Relaxed surfaces of Fe2B7 (Pbam)

Miller indices refer to the conventional cell with roughly a = 10.6 Å, b = 16.9 Å, c = 2.9 Å. A slab's termination, or an adsorbate's site, needn't be the most stable one. Unless it was free, the lattice is the bulk crystal's, which may come from another functional.

A (130) slab with B2 beyond the crystal's formula (170 B and 48 Fe atoms, net moment 2 μB), relaxed in r2SCAN:
218
Lattice="2.8667 0 0 0 35.9947 0 0 0 29.6348" pbc="T T F"
B 1.446 0.065 7.425
B 0.013 0.746 7.838
B 0.013 3.826 7.834
B 1.446 18.504 7.801
Fe 1.446 2.229 7.943
B 0.013 30.612 8.036
Fe 0.013 34.66 7.987
B 0.013 22.155 8.078
B 0.013 11.414 8.229
B 0.013 13.221 8.185
B 0.013 25.311 8.177
B 1.446 29.603 8.191
Fe 0.013 17.139 8.333
B 0.013 19.165 8.299
Fe 1.446 20.623 8.271
B 1.446 26.255 8.29
B 0.013 32.27 8.269
B 0.013 14.856 8.448
B 0.013 5.361 8.467
B 1.446 12.31 8.532
B 0.013 23.709 8.601
B 0.013 6.998 8.747
Fe 0.013 9.276 8.729
B 1.446 33.19 8.702
B 1.446 4.259 8.762
B 1.446 27.974 8.802
B 1.446 22.688 8.948
B 1.446 15.723 9.022
B 1.446 10.719 9.166
B 1.446 7.864 9.303
B 0.013 1.657 9.486
B 1.446 34.669 9.494
Fe 0.013 26.728 9.698
Fe 0.013 29.27 9.749
Fe 1.446 31.385 9.688
B 1.446 2.722 9.819
Fe 1.446 13.906 9.842
B 0.013 35.751 9.802
B 1.446 17.174 9.861
B 0.013 20.13 9.88
Fe 1.446 6.003 10.087
B 1.446 21.238 10.116
B 0.013 18.265 10.215
Fe 1.446 24.57 10.167
B 1.446 9.244 10.29
B 1.446 12.034 10.43
B 1.446 4.123 10.621
B 1.446 27.983 10.637
B 1.446 33.267 10.691
B 1.446 22.718 10.809
Fe 0.013 10.684 10.956
B 1.446 15.684 10.976
B 0.013 32.215 11.05
B 0.013 0.819 11.099
B 0.013 12.806 11.066
B 1.446 7.7 11.286
B 0.013 14.522 11.312
B 1.446 29.558 11.255
Fe 0.013 2.789 11.396
B 0.013 4.912 11.381
Fe 1.446 35.284 11.389
B 0.013 6.615 11.485
B 0.013 23.609 11.501
B 0.013 25.403 11.495
B 1.446 26.467 11.47
B 0.013 30.554 11.513
B 0.013 19.298 11.615
Fe 1.446 17.706 11.749
Fe 0.013 21.366 11.653
B 0.013 33.675 11.812
B 1.446 9.389 12.046
B 1.446 1.283 12.107
B 0.013 16.034 12.06
B 1.446 19.821 12.545
B 1.446 28.031 12.474
B 0.013 13.255 12.744
B 0.013 31.669 12.849
Fe 1.446 11.527 12.946
Fe 0.013 7.91 13.003
B 0.013 9.958 12.973
B 1.446 2.871 13.128
B 0.013 3.919 13.108
B 0.013 5.702 13.112
B 0.013 22.694 13.121
B 0.013 34.804 13.073
B 0.013 24.395 13.24
Fe 0.013 26.515 13.234
Fe 1.446 29.997 13.209
B 1.446 21.577 13.301
B 1.446 35.802 13.3
B 0.013 14.748 13.464
B 0.013 28.496 13.493
B 0.013 33.141 13.637
B 1.446 6.561 13.835
B 1.446 13.592 13.785
B 0.013 16.43 13.772
Fe 0.013 18.532 13.781
B 1.446 1.347 13.919
B 1.446 32.068 13.936
B 1.446 25.181 14.021
B 1.446 20.029 14.261
Fe 1.446 4.723 14.434
B 0.013 10.95 14.475
B 1.446 17.2 14.461
Fe 1.446 23.293 14.539
B 1.446 8.009 14.558
Fe 0.013 0.027 14.765
B 0.013 9.08 14.791
B 1.446 12.032 14.807
B 1.446 26.588 14.828
B 0.013 29.54 14.844
Fe 0.013 2.598 14.869
Fe 1.446 15.327 15.096
B 1.446 30.611 15.077
B 1.446 21.42 15.174
B 0.013 27.669 15.159
Fe 1.446 33.896 15.201
B 1.446 18.591 15.374
B 1.446 13.439 15.614
B 1.446 1.278 15.716
B 1.446 6.552 15.699
B 1.446 25.027 15.849
B 1.446 32.058 15.8
Fe 0.013 20.088 15.854
B 0.013 22.19 15.863
B 0.013 5.479 15.997
B 0.013 10.124 16.142
B 0.013 23.872 16.171
B 1.446 2.818 16.335
B 1.446 17.042 16.334
Fe 1.446 8.622 16.426
Fe 0.013 12.104 16.401
B 0.013 14.225 16.395
B 0.013 15.926 16.514
B 0.013 32.918 16.523
B 0.013 34.701 16.527
B 1.446 35.749 16.507
B 0.013 3.816 16.562
Fe 0.013 30.71 16.632
Fe 1.446 27.092 16.689
B 0.013 28.662 16.661
B 0.013 6.951 16.786
B 0.013 25.364 16.89
B 1.446 18.799 17.09
B 1.446 10.588 17.161
B 1.446 1.342 17.528
B 0.013 22.586 17.575
B 1.446 29.23 17.589
B 0.013 4.945 17.823
Fe 1.446 20.914 17.885
Fe 0.013 17.253 17.982
B 0.013 19.321 18.02
B 0.013 8.066 18.122
B 0.013 13.217 18.14
B 0.013 15.011 18.134
Fe 1.446 3.336 18.246
B 1.446 12.153 18.165
B 0.013 32.005 18.15
Fe 0.013 35.831 18.239
B 0.013 24.098 18.323
B 1.446 30.92 18.349
B 0.013 33.708 18.254
B 1.446 9.061 18.38
B 0.013 1.806 18.536
B 0.013 6.405 18.585
B 0.013 25.813 18.569
B 1.446 22.936 18.659
Fe 0.013 27.936 18.679
B 1.446 15.902 18.825
B 1.446 5.353 18.944
B 1.446 10.637 18.998
B 1.446 34.497 19.014
B 1.446 26.586 19.204
B 1.446 29.376 19.345
B 0.013 20.355 19.42
Fe 1.446 14.05 19.468
B 1.446 17.382 19.519
Fe 1.446 32.617 19.547
B 0.013 2.869 19.833
B 0.013 18.49 19.755
B 1.446 21.446 19.774
Fe 1.446 24.714 19.793
B 1.446 35.898 19.816
Fe 1.446 7.235 19.947
Fe 0.013 9.35 19.886
Fe 0.013 11.892 19.937
B 0.013 0.968 20.149
B 1.446 3.95 20.14
B 1.446 30.755 20.332
B 1.446 27.901 20.469
B 1.446 22.896 20.613
B 1.446 15.931 20.686
B 1.446 10.645 20.832
B 1.446 5.43 20.933
Fe 0.013 29.344 20.906
B 0.013 31.622 20.888
B 1.446 34.36 20.873
B 0.013 14.911 21.034
B 1.446 26.309 21.102
B 0.013 23.764 21.187
B 0.013 33.259 21.167
B 1.446 12.365 21.345
B 0.013 19.455 21.336
Fe 0.013 21.481 21.302
B 0.013 6.35 21.366
B 1.446 9.017 21.444
Fe 1.446 17.996 21.364
B 0.013 25.399 21.449
B 0.013 27.206 21.406
B 0.013 13.309 21.458
Fe 0.013 3.96 21.648
B 0.013 8.008 21.599
B 0.013 16.465 21.557
Fe 1.446 0.396 21.692
B 0.013 1.879 21.797
B 1.446 20.116 21.834
B 0.013 34.793 21.801
B 1.446 2.56 22.21

A (130) slab (168 B and 48 Fe atoms, net moment 3.9 μB), relaxed in r2SCAN:
216
Lattice="2.8667 0 0 0 35.9947 0 0 0 29.6348" pbc="T T F"
B 1.433 0.016 7.434
B 0 0.699 7.842
B 0 3.767 7.827
B 1.433 18.573 7.803
Fe 1.433 2.176 7.943
Fe 0 34.618 8.008
B 0 13.381 8.127
B 0 22.197 8.118
B 0 30.59 8.078
B 0 25.334 8.219
B 1.433 29.589 8.238
Fe 0 17.197 8.333
B 0 19.225 8.308
Fe 1.433 20.672 8.302
B 1.433 26.272 8.337
B 0 32.246 8.302
B 1.433 12.351 8.448
B 0 14.977 8.38
B 0 5.3 8.459
B 0 6.932 8.725
Fe 0 9.185 8.682
B 0 23.741 8.657
B 1.433 33.161 8.731
B 1.433 4.208 8.75
B 1.433 27.973 8.86
B 1.433 15.804 9.035
B 1.433 22.721 8.998
B 1.433 10.725 9.166
B 1.433 7.807 9.262
B 0 1.617 9.487
B 1.433 34.642 9.516
Fe 1.433 13.944 9.745
Fe 1.433 31.367 9.729
B 1.433 2.681 9.816
Fe 0 26.732 9.756
Fe 0 29.264 9.802
B 0 35.72 9.816
B 1.433 17.238 9.867
B 0 20.166 9.908
Fe 1.433 5.956 10.074
B 1.433 9.231 10.228
B 1.433 12.049 10.232
B 0 18.307 10.233
B 1.433 21.267 10.153
Fe 1.433 24.589 10.223
B 1.433 4.085 10.611
B 1.433 27.981 10.694
B 1.433 33.248 10.721
Fe 0 10.69 10.834
B 1.433 15.698 10.941
B 1.433 22.74 10.857
B 0 12.821 10.96
B 0 0.793 11.107
B 0 32.199 11.086
B 1.433 7.685 11.246
B 0 14.531 11.253
B 1.433 29.553 11.307
Fe 0 2.762 11.392
B 0 4.888 11.369
Fe 1.433 35.264 11.407
B 0 6.597 11.453
B 1.433 26.471 11.531
B 0 19.325 11.64
B 0 23.625 11.555
B 0 25.414 11.557
B 0 30.544 11.562
Fe 0 21.39 11.69
Fe 1.433 17.721 11.76
B 0 33.661 11.841
B 1.433 9.393 11.976
B 0 16.03 12.017
B 1.433 1.264 12.111
B 1.433 28.031 12.534
B 1.433 19.846 12.565
B 0 13.25 12.661
B 0 9.956 12.894
Fe 1.433 11.523 12.865
B 0 31.662 12.89
Fe 0 7.906 12.955
B 1.433 2.861 13.12
B 0 3.91 13.09
B 0 5.692 13.086
B 0 34.795 13.093
B 0 22.707 13.17
B 1.433 21.595 13.34
B 0 24.404 13.302
Fe 0 26.52 13.301
Fe 1.433 29.995 13.259
B 1.433 35.794 13.312
B 0 14.741 13.406
B 0 28.497 13.555
B 1.433 13.587 13.713
B 0 16.434 13.722
B 0 33.137 13.67
B 1.433 6.557 13.796
Fe 0 18.548 13.775
B 1.433 1.342 13.92
B 1.433 32.063 13.975
B 1.433 25.189 14.089
B 1.433 20.041 14.279
Fe 1.433 4.722 14.411
B 0 10.945 14.406
B 1.433 17.2 14.42
B 1.433 8.01 14.508
Fe 1.433 23.3 14.595
B 0 9.08 14.732
B 1.433 12.027 14.733
Fe 0 0.027 14.775
Fe 0 2.598 14.86
B 1.433 26.593 14.902
B 0 29.539 14.903
Fe 1.433 15.32 15.039
B 1.433 30.609 15.127
B 1.433 21.42 15.215
B 0 27.675 15.229
Fe 1.433 33.897 15.223
B 1.433 18.579 15.356
B 1.433 13.431 15.546
B 1.433 1.283 15.715
B 1.433 6.556 15.66
B 1.433 32.062 15.839
Fe 0 20.072 15.859
B 0 22.186 15.913
B 1.433 25.032 15.922
B 0 5.482 15.965
B 0 10.122 16.08
B 0 23.879 16.229
B 1.433 2.826 16.323
Fe 0 12.1 16.334
B 0 14.215 16.333
B 1.433 17.025 16.295
Fe 1.433 8.625 16.376
B 0 3.824 16.542
B 0 15.913 16.464
B 0 32.927 16.549
B 0 34.709 16.545
B 1.433 35.759 16.515
B 0 6.958 16.745
B 0 28.664 16.741
Fe 0 30.714 16.68
Fe 1.433 27.097 16.77
B 0 25.369 16.974
B 1.433 10.589 17.1
B 1.433 18.773 17.069
B 1.433 1.361 17.524
B 0 22.59 17.618
B 1.433 29.227 17.659
B 0 4.959 17.793
Fe 0 17.23 17.945
Fe 1.433 20.899 17.875
B 0 19.295 17.995
B 0 8.075 18.073
B 1.433 12.148 18.104
B 0 13.206 18.078
B 0 14.994 18.08
Fe 1.433 3.356 18.228
B 0 32.023 18.182
Fe 0 35.857 18.243
B 1.433 9.067 18.328
B 0 33.732 18.266
B 0 24.089 18.382
B 1.433 30.935 18.388
B 0 1.832 18.528
B 0 6.421 18.549
B 1.433 22.922 18.694
B 0 25.798 18.675
B 1.433 15.88 18.777
Fe 0 27.93 18.801
B 1.433 5.372 18.914
B 1.433 10.639 18.941
B 1.433 34.534 19.024
Fe 1.433 14.031 19.412
B 0 20.313 19.402
B 1.433 26.57 19.403
B 1.433 29.389 19.407
B 1.433 17.353 19.482
Fe 1.433 32.664 19.56
B 0 18.454 19.727
B 0 2.9 19.818
Fe 0 9.356 19.833
B 1.433 21.381 19.768
B 1.433 35.939 19.819
Fe 1.433 7.253 19.906
Fe 0 11.888 19.879
Fe 1.433 24.675 19.89
B 0 1.008 20.147
B 1.433 3.978 20.119
B 1.433 30.813 20.373
B 1.433 27.895 20.469
B 1.433 15.899 20.637
B 1.433 22.816 20.6
B 1.433 10.647 20.774
B 1.433 5.459 20.904
B 0 31.688 20.909
B 1.433 34.412 20.884
B 0 14.879 20.978
Fe 0 29.434 20.953
B 1.433 26.269 21.187
B 0 33.319 21.176
B 0 6.374 21.333
B 1.433 12.348 21.298
Fe 1.433 17.948 21.333
B 0 19.394 21.327
Fe 0 21.423 21.302
B 0 23.642 21.255
B 1.433 9.031 21.396
B 0 13.285 21.416
B 0 16.423 21.517
B 0 25.239 21.507
Fe 0 4.002 21.627
B 0 8.029 21.557
Fe 1.433 0.449 21.692
B 0 1.926 21.792
B 1.433 20.047 21.831
B 0 34.853 21.807
B 1.433 2.609 22.201

A (130) slab with B3Fe2 beyond the crystal's formula (164 B and 48 Fe atoms, net moment 3.4 μB), relaxed in r2SCAN:
212
Lattice="2.8667 0 0 0 35.9947 0 0 0 29.6348" pbc="T T F"
B 1.433 0.012 7.433
B 0 0.696 7.839
B 0 3.766 7.826
B 1.433 18.623 7.802
Fe 1.433 2.172 7.94
Fe 0 34.615 8.008
B 0 22.231 8.132
B 0 30.589 8.084
B 0 25.353 8.226
B 1.433 29.591 8.247
B 0 19.279 8.273
Fe 1.433 20.712 8.309
B 1.433 26.288 8.342
B 0 32.246 8.305
Fe 0 17.269 8.354
B 0 5.299 8.455
B 1.433 4.206 8.748
B 0 6.932 8.715
Fe 0 9.213 8.705
B 0 15.05 8.705
B 0 23.768 8.685
B 1.433 33.16 8.733
B 1.433 15.848 8.913
B 1.433 27.978 8.874
B 1.433 22.748 9.02
B 1.433 10.662 9.22
B 1.433 7.803 9.253
B 0 1.614 9.485
B 1.433 34.641 9.516
Fe 1.433 14 9.69
Fe 1.433 31.368 9.733
B 1.433 2.678 9.814
Fe 0 26.738 9.771
Fe 0 29.268 9.811
B 0 35.718 9.816
B 1.433 17.26 9.857
B 0 20.192 9.912
Fe 1.433 5.95 10.072
B 1.433 12.057 10.169
B 0 18.325 10.237
B 1.433 21.287 10.166
Fe 1.433 24.602 10.247
B 1.433 9.189 10.269
B 1.433 4.081 10.609
B 1.433 27.985 10.706
B 1.433 33.248 10.723
Fe 0 10.682 10.815
B 0 12.829 10.831
B 1.433 22.755 10.878
B 1.433 15.733 10.965
B 0 0.791 11.105
B 0 32.2 11.089
B 0 14.543 11.207
B 1.433 7.674 11.256
B 1.433 29.558 11.314
Fe 0 2.758 11.391
B 0 4.882 11.366
Fe 1.433 35.263 11.407
B 0 6.59 11.452
B 1.433 26.477 11.549
B 0 19.334 11.635
B 0 23.636 11.577
B 0 25.424 11.579
B 0 30.546 11.568
Fe 1.433 17.73 11.741
Fe 0 21.399 11.704
B 0 33.662 11.842
B 1.433 9.384 11.994
B 0 16.033 12.004
B 1.433 1.262 12.11
B 1.433 28.031 12.547
B 0 13.253 12.593
B 1.433 19.848 12.567
Fe 1.433 11.529 12.837
B 0 9.951 12.895
B 0 31.665 12.893
Fe 0 7.894 12.96
B 1.433 2.857 13.118
B 0 3.906 13.088
B 0 5.686 13.086
B 0 34.797 13.093
B 0 22.713 13.189
B 0 24.411 13.326
Fe 0 26.522 13.325
Fe 1.433 29.996 13.265
B 1.433 35.793 13.312
B 0 14.735 13.381
B 1.433 21.602 13.353
B 0 28.499 13.564
B 1.433 13.585 13.67
B 0 16.432 13.711
B 0 33.14 13.67
B 1.433 6.55 13.8
Fe 0 18.545 13.774
B 1.433 1.341 13.92
B 1.433 32.068 13.975
B 1.433 25.193 14.115
B 1.433 20.043 14.284
Fe 1.433 4.717 14.411
B 0 10.946 14.393
B 1.433 17.2 14.412
B 1.433 8.004 14.509
Fe 1.433 23.305 14.622
B 0 9.078 14.727
B 1.433 12.026 14.706
Fe 0 0.029 14.776
Fe 0 2.596 14.859
B 1.433 26.594 14.929
B 0 29.542 14.908
Fe 1.433 15.314 15.013
B 1.433 30.616 15.126
B 1.433 21.42 15.223
B 0 27.674 15.242
Fe 1.433 33.903 15.224
B 1.433 18.577 15.351
B 1.433 13.427 15.519
B 1.433 1.284 15.715
B 1.433 6.552 15.66
B 1.433 32.07 15.835
Fe 0 20.075 15.861
B 0 22.187 15.924
B 0 5.479 15.965
B 1.433 25.034 15.965
B 0 10.121 16.071
B 1.433 2.826 16.322
Fe 0 12.098 16.31
B 0 14.209 16.308
B 1.433 17.018 16.282
B 0 23.884 16.253
Fe 1.433 8.624 16.37
B 0 15.907 16.446
B 0 3.823 16.542
B 0 32.934 16.548
B 0 34.714 16.546
B 1.433 35.762 16.517
B 0 6.955 16.742
B 0 28.669 16.74
Fe 0 30.725 16.675
Fe 1.433 27.091 16.798
B 0 25.367 17.042
B 1.433 10.589 17.087
B 1.433 18.772 17.067
B 1.433 1.362 17.525
B 0 22.586 17.63
B 1.433 29.235 17.641
B 0 4.958 17.792
Fe 0 17.221 17.931
Fe 1.433 20.89 17.894
B 0 19.285 18
B 0 8.074 18.067
B 1.433 12.143 18.086
B 0 13.196 18.056
B 0 14.984 18.058
Fe 1.433 3.356 18.228
B 0 32.03 18.182
Fe 0 35.861 18.244
B 1.433 9.062 18.321
B 0 33.737 18.268
B 0 24.077 18.428
B 1.433 30.946 18.379
B 0 1.834 18.53
B 0 6.42 18.546
B 1.433 22.886 18.67
B 1.433 15.865 18.757
B 0 25.79 18.803
Fe 0 27.937 18.82
B 1.433 5.372 18.912
B 1.433 10.635 18.929
B 1.433 34.538 19.025
Fe 1.433 14.017 19.388
B 0 20.295 19.398
B 1.433 29.431 19.365
B 1.433 17.333 19.469
B 1.433 26.563 19.466
Fe 1.433 32.67 19.563
B 0 18.427 19.723
B 0 2.902 19.819
Fe 0 9.352 19.823
B 1.433 21.359 19.778
B 1.433 35.942 19.821
Fe 1.433 7.251 19.902
Fe 0 11.881 19.864
Fe 1.433 24.62 19.945
B 0 1.011 20.15
B 1.433 3.979 20.119
B 1.433 27.958 20.415
B 1.433 30.817 20.382
B 1.433 15.872 20.615
B 1.433 22.772 20.722
B 1.433 10.642 20.761
B 1.433 5.46 20.902
B 0 14.852 20.95
B 0 23.57 20.93
Fe 0 29.406 20.93
B 0 31.687 20.92
B 1.433 34.414 20.887
B 0 33.321 21.18
B 0 6.374 21.33
B 1.433 12.331 21.293
Fe 1.433 17.908 21.326
Fe 0 21.351 21.28
B 1.433 9.029 21.387
B 0 13.267 21.409
B 0 19.341 21.362
B 0 16.389 21.502
Fe 0 4.005 21.627
B 0 8.03 21.55
Fe 1.433 0.453 21.695
B 0 1.929 21.795
B 1.433 19.997 21.832
B 0 34.854 21.809
B 1.433 2.613 22.202

A (130) slab with B4Fe4 beyond the crystal's formula (116 B and 36 Fe atoms, net moment 13.8 μB), relaxed in r2SCAN:
152
Lattice="2.8667 0 0 0 35.9947 0 0 0 25.4502" pbc="T T F"
B 0 35.863 7.023
B 1.433 0.499 7.201
Fe 1.433 34.413 7.629
Fe 0 1.941 7.799
B 1.433 26.727 7.91
B 1.433 9.225 8.187
B 0 27.404 8.328
B 0 30.434 8.298
B 0 12.849 8.448
B 0 21.333 8.41
B 0 4.034 8.541
B 0 15.996 8.509
B 1.433 20.32 8.539
Fe 0 25.338 8.457
Fe 1.433 28.854 8.455
B 1.433 16.931 8.626
Fe 0 7.865 8.729
B 0 9.887 8.679
Fe 1.433 11.328 8.658
B 0 22.986 8.692
B 0 5.639 8.805
B 1.433 3.036 8.854
B 0 31.942 8.938
B 0 14.402 8.959
B 1.433 18.681 9.128
B 1.433 23.891 9.157
B 0 33.622 9.164
Fe 0 35.868 9.161
B 1.433 13.383 9.325
B 1.433 30.856 9.263
B 1.433 6.473 9.431
B 1.433 1.411 9.604
B 1.433 34.459 9.851
Fe 0 17.434 10.001
B 1.433 25.361 9.973
B 0 28.286 10
Fe 1.433 4.618 10.146
Fe 0 19.96 10.088
Fe 1.433 22.069 10.065
B 1.433 7.916 10.26
B 0 10.836 10.277
B 0 26.415 10.306
B 1.433 29.336 10.331
B 1.433 11.938 10.504
Fe 1.433 15.267 10.513
B 0 8.984 10.628
Fe 1.433 32.609 10.565
B 1.433 2.733 10.673
B 1.433 35.901 10.74
B 1.433 18.674 10.963
B 1.433 23.947 11.13
B 1.433 30.74 11.125
B 1.433 13.421 11.181
Fe 0 1.353 11.286
B 1.433 6.385 11.324
B 0 3.489 11.379
B 0 22.894 11.443
B 1.433 20.237 11.602
B 0 27.455 11.619
B 0 5.211 11.659
B 1.433 34.333 11.748
B 0 16.093 11.815
B 1.433 17.157 11.793
B 0 14.311 11.854
B 0 21.229 11.857
Fe 1.433 25.956 11.886
Fe 0 29.417 11.924
B 0 31.531 11.872
B 0 10.014 12.031
Fe 0 12.077 12.041
B 0 33.225 11.955
Fe 1.433 8.406 12.159
B 0 24.343 12.234
B 0 6.722 12.383
B 1.433 0.08 12.478
B 1.433 27.916 12.65
B 1.433 18.718 12.8
B 1.433 10.559 12.973
B 0 3.917 13.068
B 0 22.291 13.216
Fe 1.433 2.233 13.291
B 0 0.625 13.419
Fe 0 34.557 13.409
B 0 13.409 13.495
Fe 0 17.217 13.526
B 0 15.103 13.579
Fe 1.433 20.678 13.564
B 0 25.405 13.593
B 0 30.541 13.635
B 0 32.323 13.596
B 1.433 12.301 13.702
B 1.433 29.477 13.657
B 0 5.429 13.791
B 0 19.179 13.832
B 1.433 26.397 13.848
B 0 23.74 14.007
B 1.433 4.254 14.127
B 0 7.151 14.072
Fe 0 9.286 14.164
B 1.433 15.894 14.325
B 1.433 22.687 14.32
B 1.433 33.213 14.27
B 1.433 27.96 14.488
B 1.433 10.733 14.71
B 0 1.655 14.822
B 1.433 7.906 14.777
Fe 1.433 14.025 14.885
Fe 1.433 31.367 14.937
B 1.433 34.696 14.946
B 1.433 17.298 15.119
B 0 20.219 15.144
B 1.433 2.723 15.19
B 0 35.798 15.173
Fe 1.433 6.021 15.304
Fe 1.433 24.565 15.385
Fe 0 26.674 15.362
Fe 0 29.2 15.449
B 0 18.348 15.451
B 1.433 21.273 15.478
B 1.433 12.175 15.6
B 1.433 9.228 15.847
B 1.433 4.166 16.019
B 1.433 33.251 16.125
B 1.433 15.778 16.187
Fe 0 10.766 16.289
B 0 13.012 16.286
B 1.433 22.743 16.293
B 1.433 27.953 16.322
B 0 14.692 16.512
B 0 32.232 16.491
B 0 5 16.645
B 1.433 7.603 16.596
Fe 0 2.774 16.721
B 0 0.753 16.771
B 0 23.649 16.758
B 1.433 29.704 16.824
Fe 1.433 35.306 16.792
B 0 6.606 16.91
B 1.433 26.314 16.911
B 0 30.638 16.941
Fe 1.433 17.78 16.995
Fe 0 21.296 16.994
B 0 25.301 17.04
B 0 33.785 17.002
B 0 19.23 17.122
B 0 16.2 17.153
B 1.433 1.415 17.263
B 1.433 19.907 17.54
Fe 0 8.699 17.651
Fe 1.433 12.222 17.821
B 1.433 10.14 18.249
B 0 10.771 18.427

A (130) slab with B2Fe2 beyond the crystal's formula (114 B and 34 Fe atoms, net moment 0.8 μB), relaxed in r2SCAN:
148
Lattice="2.8667 0 0 0 35.9947 0 0 0 25.4502" pbc="T T F"
Fe 0 2.278 7.443
B 1.433 26.743 7.918
B 1.433 1.132 8.053
B 1.433 9.207 8.173
B 0 27.412 8.349
B 0 30.444 8.341
B 0 12.84 8.431
B 0 21.341 8.41
B 0 4.004 8.512
B 0 15.995 8.497
B 1.433 20.327 8.536
Fe 0 25.348 8.463
Fe 1.433 28.875 8.469
Fe 1.433 11.315 8.64
B 1.433 16.934 8.611
Fe 0 7.845 8.716
B 0 9.867 8.673
B 0 22.994 8.694
B 1.433 2.937 8.816
B 0 5.606 8.819
B 0 14.396 8.939
B 0 31.968 8.967
B 1.433 18.682 9.119
Fe 0 35.899 9.087
B 1.433 23.899 9.158
B 0 33.594 9.223
B 1.433 13.377 9.303
B 1.433 30.873 9.28
B 1.433 6.446 9.414
B 1.433 1.339 9.771
B 1.433 34.47 9.771
Fe 0 17.43 9.992
B 1.433 25.367 9.978
B 0 28.301 10.011
Fe 1.433 4.594 10.148
Fe 0 19.961 10.082
Fe 1.433 22.073 10.066
B 1.433 7.893 10.244
B 0 10.826 10.258
B 0 26.427 10.31
B 1.433 29.352 10.349
B 1.433 11.929 10.485
Fe 1.433 15.261 10.496
B 0 8.97 10.608
Fe 1.433 32.619 10.574
B 1.433 2.719 10.7
B 1.433 35.854 10.767
B 1.433 18.671 10.953
B 1.433 23.952 11.132
B 1.433 30.752 11.147
B 1.433 13.413 11.161
Fe 0 1.333 11.335
B 1.433 6.363 11.306
B 0 3.48 11.395
B 0 22.897 11.445
B 0 5.196 11.639
B 1.433 20.234 11.597
B 0 27.464 11.63
B 1.433 34.337 11.744
B 0 14.298 11.839
B 0 16.083 11.803
B 1.433 17.152 11.782
B 0 21.229 11.853
Fe 1.433 25.963 11.889
Fe 0 29.425 11.937
B 0 31.541 11.895
B 0 10.009 12.009
Fe 0 12.069 12.018
B 0 33.242 11.962
Fe 1.433 8.386 12.14
B 0 24.348 12.234
B 0 6.709 12.373
B 1.433 0.067 12.501
B 1.433 27.922 12.658
B 1.433 18.712 12.792
B 1.433 10.573 12.949
B 0 3.93 13.077
B 0 22.286 13.216
Fe 1.433 2.253 13.31
B 0 0.631 13.441
Fe 0 34.565 13.432
B 0 13.392 13.488
Fe 0 17.209 13.513
B 0 15.093 13.555
Fe 1.433 20.671 13.561
B 0 25.405 13.597
B 0 30.551 13.647
B 0 32.336 13.611
B 1.433 12.297 13.707
B 1.433 29.482 13.668
B 0 5.444 13.811
B 0 19.17 13.82
B 1.433 26.4 13.853
B 0 23.737 14.005
B 1.433 4.276 14.144
B 0 7.159 14.055
Fe 0 9.307 14.115
B 1.433 15.882 14.304
B 1.433 22.682 14.318
B 1.433 33.221 14.289
B 1.433 27.963 14.497
B 1.433 10.78 14.683
B 0 1.669 14.842
B 1.433 7.92 14.751
Fe 1.433 14.015 14.877
Fe 1.433 31.373 14.955
B 1.433 34.705 14.965
B 1.433 17.282 15.101
B 0 20.207 15.14
B 1.433 2.747 15.206
B 0 35.808 15.192
Fe 1.433 6.045 15.302
B 0 18.333 15.439
Fe 1.433 24.561 15.384
Fe 0 26.673 15.368
B 1.433 21.267 15.472
Fe 0 29.204 15.458
B 1.433 9.3 15.679
B 1.433 12.164 15.679
B 1.433 4.193 16.037
B 1.433 33.257 16.147
B 0 13.04 16.227
B 1.433 15.761 16.17
B 1.433 22.735 16.292
B 1.433 27.952 16.331
Fe 0 10.735 16.363
B 0 14.666 16.483
B 0 32.238 16.511
B 0 5.033 16.632
B 1.433 7.702 16.634
Fe 0 2.794 16.735
B 0 0.772 16.777
B 0 23.64 16.757
B 1.433 29.7 16.839
Fe 1.433 35.319 16.811
B 0 6.635 16.938
B 1.433 26.307 16.914
Fe 1.433 17.759 16.981
Fe 0 21.286 16.987
B 0 25.293 17.041
B 0 30.639 16.954
B 0 33.794 17.019
B 0 16.19 17.11
B 0 19.222 17.101
B 1.433 1.432 17.277
B 1.433 9.507 17.397
B 1.433 19.891 17.532
Fe 0 8.361 18.007
